Relaxed crystal structures

RbNbOBr4 (C2), relaxed in r2SCAN+rVV10:
{"group": "C2", "cell": {"a": 13.111, "b": 4.035, "c": 7.846, "beta": 108.17}, "sites": [["Rb", "2a", 0, 0, 0], ["Nb", "2b", 0, 0.5678, 0.5], ["O", "2b", 0, 0.0032, 0.5], ["Br", "4c", 0.1418, 0.4946, 0.3432], ["Br", "4c", 0.1478, 0.4964, 0.8021]]}

RbSbO2 (C2/c), relaxed in r2SCAN+rVV10:
{"group": "C2/c", "cell": {"a": 7.986, "b": 8.662, "c": 5.6, "beta": 123.14}, "sites": [["Rb", "4e", 0, 0.6383, 0.25], ["Sb", "4e", 0, 0.0935, 0.25], ["O", "8f", 0.1753, 0.9507, 0.2089]]}

RbNbO2 (P63/mmc), relaxed in r2SCAN+rVV10:
{"group": "P6_3/mmc", "cell": {"a": 3.048, "c": 13.39}, "sites": [["Rb", "2a", 0, 0, 0], ["Nb", "2d", "1/3", "2/3", 0.75], ["O", "4f", "1/3", "2/3", 0.1553]]}

CsRbO (F-43m), relaxed in r2SCAN+rVV10:
{"group": "F-43m", "cell": {"a": 6.91}, "sites": [["O", "4a", 0, 0, 0], ["Rb", "4c", 0.25, 0.25, 0.25], ["Cs", "4d", 0.75, 0.75, 0.75]]}

Rb3Sn2O3Br (P-3m1), relaxed in r2SCAN+rVV10:
{"group": "P-3m1", "cell": {"a": 6.051, "c": 7.333}, "sites": [["Rb", "1a", 0, 0, 0], ["Rb", "2d", "1/3", "2/3", 0.6682], ["Sn", "2d", "1/3", "2/3", 0.1458], ["O", "3e", 0.5, 0, 0], ["Br", "1b", 0, 0, 0.5]]}

Rb2SnO2 (P21/m), relaxed in r2SCAN:
{"group": "P2_1/m", "cell": {"a": 6.062, "b": 6.111, "c": 7.726, "beta": 115.73}, "sites": [["Sn", "2e", 0.2397, 0.25, 0.013], ["O", "2a", 0, 0, 0], ["O", "2e", 0.4438, 0.25, 0.2954], ["Rb", "2e", 0.4029, 0.75, 0.3138], ["Rb", "2e", 0.9127, 0.25, 0.2812]]}

RbKSnO2 (P21/m), relaxed in r2SCAN:
{"group": "P2_1/m", "cell": {"a": 5.847, "b": 6.065, "c": 7.746, "beta": 114.57}, "sites": [["Sn", "2e", 0.2496, 0.25, 0.0129], ["O", "2a", 0, 0, 0], ["O", "2e", 0.4511, 0.25, 0.2926], ["Rb", "2e", 0.4021, 0.75, 0.32], ["K", "2e", 0.9008, 0.25, 0.2551]]}

Rb2SnO2 (P21/m), relaxed in r2SCAN:
{"group": "P2_1/m", "cell": {"a": 6.06, "b": 6.109, "c": 7.465, "beta": 111.17}, "sites": [["Rb", "2e", 0.0892, 0.25, 0.6861], ["Rb", "2e", 0.3679, 0.25, 0.2812], ["Sn", "2e", 0.7732, 0.25, 0.0132], ["O", "2a", 0, 0, 0], ["O", "2e", 0.8512, 0.25, 0.2956]]}

CsRbSnO2 (P21/m), relaxed in r2SCAN+rVV10:
{"group": "P2_1/m", "cell": {"a": 6.176, "b": 6.089, "c": 7.654, "beta": 116.3}, "sites": [["Sn", "2e", 0.2354, 0.25, 0.0112], ["O", "2a", 0, 0, 0], ["O", "2e", 0.4414, 0.25, 0.2968], ["Rb", "2e", 0.4015, 0.75, 0.3085], ["Cs", "2e", 0.9313, 0.25, 0.3137]]}
